Relaxed structures: F-43m InAs(110) on Fd-3m MgSc2S4(110)

3 cells of InAs(110) on 1 of MgSc2S4(110), with [1-1-2] along [1-10]; the film is strained by +0.9% and +0.9% in the plane and −0.5% along its normal. The learned potential PET-MAD placed the film on the substrate, for up to three pairs of terminations. DFT then relaxed up to 6 Å on each side of the interface, with the rest of the substrate held and the rest of the film rigid, and the same atoms of each slab alone.

The interface (33 As, 33 In, 10 Mg, 40 S and 20 Sc atoms), relaxed in r2SCAN+rVV10:
136
Lattice="7.5195 0 0 0 10.6342 0 0 0 56" pbc="T T F"
S 3.776 6.367 7.14
S 3.757 1.553 7.477
Sc 3.76 4.106 7.66
Mg 3.76 7.926 8.971
S 1.801 9.395 9.216
S 5.714 9.401 9.221
Sc 2.06 1.17 9.319
Sc 5.458 1.175 9.319
S 1.918 3.827 9.273
S 5.599 3.829 9.278
Mg -0.001 5.178 9.544
S 0.001 1.29 10.871
Sc 0 9.346 10.983
S 3.757 1.477 11.091
Sc 3.76 4.069 11.17
S 3.759 6.582 11.192
S 7.518 6.778 11.23
Mg 3.76 0 12.981
Mg 0 2.659 12.981
S 1.991 4.066 12.981
S 5.529 4.066 12.981
Sc 1.88 6.646 12.981
Sc 5.64 6.646 12.981
S 1.769 9.226 12.981
S 5.751 9.226 12.981
S 3.76 6.568 14.75
S 0 6.725 14.75
Sc 3.76 3.988 14.861
Sc 0 9.305 14.861
S 0 1.251 14.971
S 3.76 1.408 14.971
Sc 1.88 1.329 16.74
Sc 5.64 1.329 16.74
S 1.991 3.909 16.74
S 5.529 3.909 16.74
Mg 0 5.317 16.74
Mg 3.76 7.976 16.74
S 1.769 9.383 16.74
S 5.751 9.383 16.74
S 0 1.251 18.509
S 3.76 1.408 18.509
Sc 3.76 3.988 18.62
Sc 0 9.305 18.62
S 3.76 6.568 18.731
S 0 6.725 18.731
S 1.949 4.085 20.398
S 5.567 4.069 20.404
Mg 3.741 10.505 20.397
Mg 0.011 2.613 20.533
Sc 1.87 6.676 20.523
Sc 5.644 6.664 20.513
S 5.779 9.212 20.51
S 1.707 9.218 20.579
Sc 3.752 3.986 22.153
S 3.685 1.366 22.339
S 3.755 6.564 22.273
S -0.001 6.688 22.357
S 0.083 1.202 22.549
Sc 7.435 9.236 22.536
Sc 5.52 1.255 23.944
S 1.91 3.743 23.899
S 5.636 3.899 23.905
S 5.587 9.444 24.194
Sc 1.994 1.302 24.26
Mg 3.554 8.062 24.352
Mg 0.139 5.403 24.526
S 1.542 9.476 24.561
Sc 3.794 4.181 25.519
S 2.348 6.244 25.667
S 4.063 1.691 25.965
As 0.913 1.775 26.969
As 5.996 5.296 27.054
As 3.877 9.061 27.236
In 1.366 9.801 27.304
In 6.025 2.632 27.559
In 3.649 6.572 27.818
In 2.15 2.546 29.253
In 7.235 6.157 29.283
As 7.35 8.81 29.278
As 2.192 5.201 29.489
In 4.883 9.775 29.482
As 4.675 1.763 29.59
As 0.984 1.702 31.5
As 6.024 5.318 31.505
As 3.537 8.801 31.542
In 1.02 9.662 31.501
In 6.042 2.682 31.616
In 3.51 6.147 31.577
As 4.752 1.715 33.68
In 2.257 2.608 33.681
As 2.246 5.26 33.68
In 7.27 6.153 33.681
As 7.259 8.805 33.68
In 4.763 9.698 33.681
As 0.993 1.715 35.821
In 6.016 2.608 35.822
As 6.006 5.26 35.821
In 3.51 6.153 35.822
As 3.499 8.805 35.821
In 1.004 9.698 35.822
As 4.752 1.715 37.962
In 2.257 2.608 37.962
As 2.246 5.26 37.962
In 7.27 6.153 37.962
As 7.259 8.805 37.962
In 4.763 9.698 37.962
As 0.993 1.715 40.102
In 6.016 2.608 40.103
As 6.006 5.26 40.102
In 3.51 6.153 40.103
As 3.499 8.805 40.102
In 1.004 9.698 40.103
As 4.752 1.715 42.243
In 2.257 2.608 42.243
As 2.246 5.26 42.243
In 7.27 6.153 42.243
As 7.259 8.805 42.243
In 4.763 9.698 42.243
As 1.016 1.734 44.403
In 6.03 2.621 44.351
As 6.029 5.279 44.403
In 3.524 6.166 44.351
As 3.522 8.824 44.403
In 1.017 9.71 44.351
As 4.739 1.716 46.496
As 2.232 5.26 46.496
As 7.246 8.805 46.496
In 2.247 2.611 46.601
In 7.26 6.155 46.601
In 4.754 9.7 46.601
In 6.37 2.874 48.167
In 3.863 6.419 48.167
In 1.357 9.964 48.167
As 1.147 1.84 48.894
As 6.161 5.385 48.894
As 3.654 8.93 48.894

The strained slab of F-43m InAs(110) alone (33 As and 33 In atoms), relaxed in r2SCAN+rVV10:
66
Lattice="7.5195 0 0 0 10.6342 0 0 0 35.84" pbc="T T F"
As 1.155 1.837 6.981
As 6.168 5.382 6.981
As 3.662 8.927 6.981
In 6.383 2.875 7.712
In 3.876 6.42 7.712
In 1.369 9.964 7.712
In 2.248 2.615 9.27
In 7.261 6.159 9.27
In 4.755 9.704 9.27
As 4.746 1.722 9.39
As 2.24 5.267 9.39
As 7.253 8.811 9.39
As 1.019 1.747 11.476
In 6.032 2.634 11.53
As 6.032 5.292 11.476
In 3.525 6.178 11.53
As 3.525 8.836 11.476
In 1.019 9.723 11.53
As 4.747 1.734 13.639
In 2.251 2.627 13.64
As 2.24 5.279 13.639
In 7.264 6.172 13.64
As 7.253 8.824 13.639
In 4.758 9.717 13.64
As 0.987 1.734 15.78
In 6.011 2.627 15.78
As 6 5.279 15.78
In 3.505 6.172 15.78
As 3.494 8.824 15.78
In 0.998 9.717 15.78
As 4.747 1.734 17.921
In 2.251 2.627 17.921
As 2.24 5.279 17.921
In 7.264 6.172 17.921
As 7.253 8.824 17.921
In 4.758 9.717 17.921
As 0.987 1.734 20.061
In 6.011 2.627 20.062
As 6 5.279 20.061
In 3.505 6.172 20.062
As 3.494 8.824 20.061
In 0.998 9.717 20.062
As 4.747 1.734 22.202
In 2.251 2.627 22.202
As 2.24 5.279 22.202
In 7.264 6.172 22.202
As 7.253 8.824 22.202
In 4.758 9.717 22.202
In 6.025 2.64 24.31
In 3.518 6.185 24.31
In 1.012 9.729 24.31
As 1.01 1.753 24.362
As 6.023 5.298 24.362
As 3.517 8.842 24.362
As 4.734 1.734 26.454
As 2.227 5.279 26.454
As 7.24 8.824 26.454
In 2.242 2.629 26.559
In 7.255 6.174 26.559
In 4.748 9.719 26.559
In 6.364 2.893 28.125
In 3.858 6.438 28.125
In 1.351 9.983 28.125
As 1.142 1.859 28.852
As 6.155 5.404 28.852
As 3.649 8.949 28.852
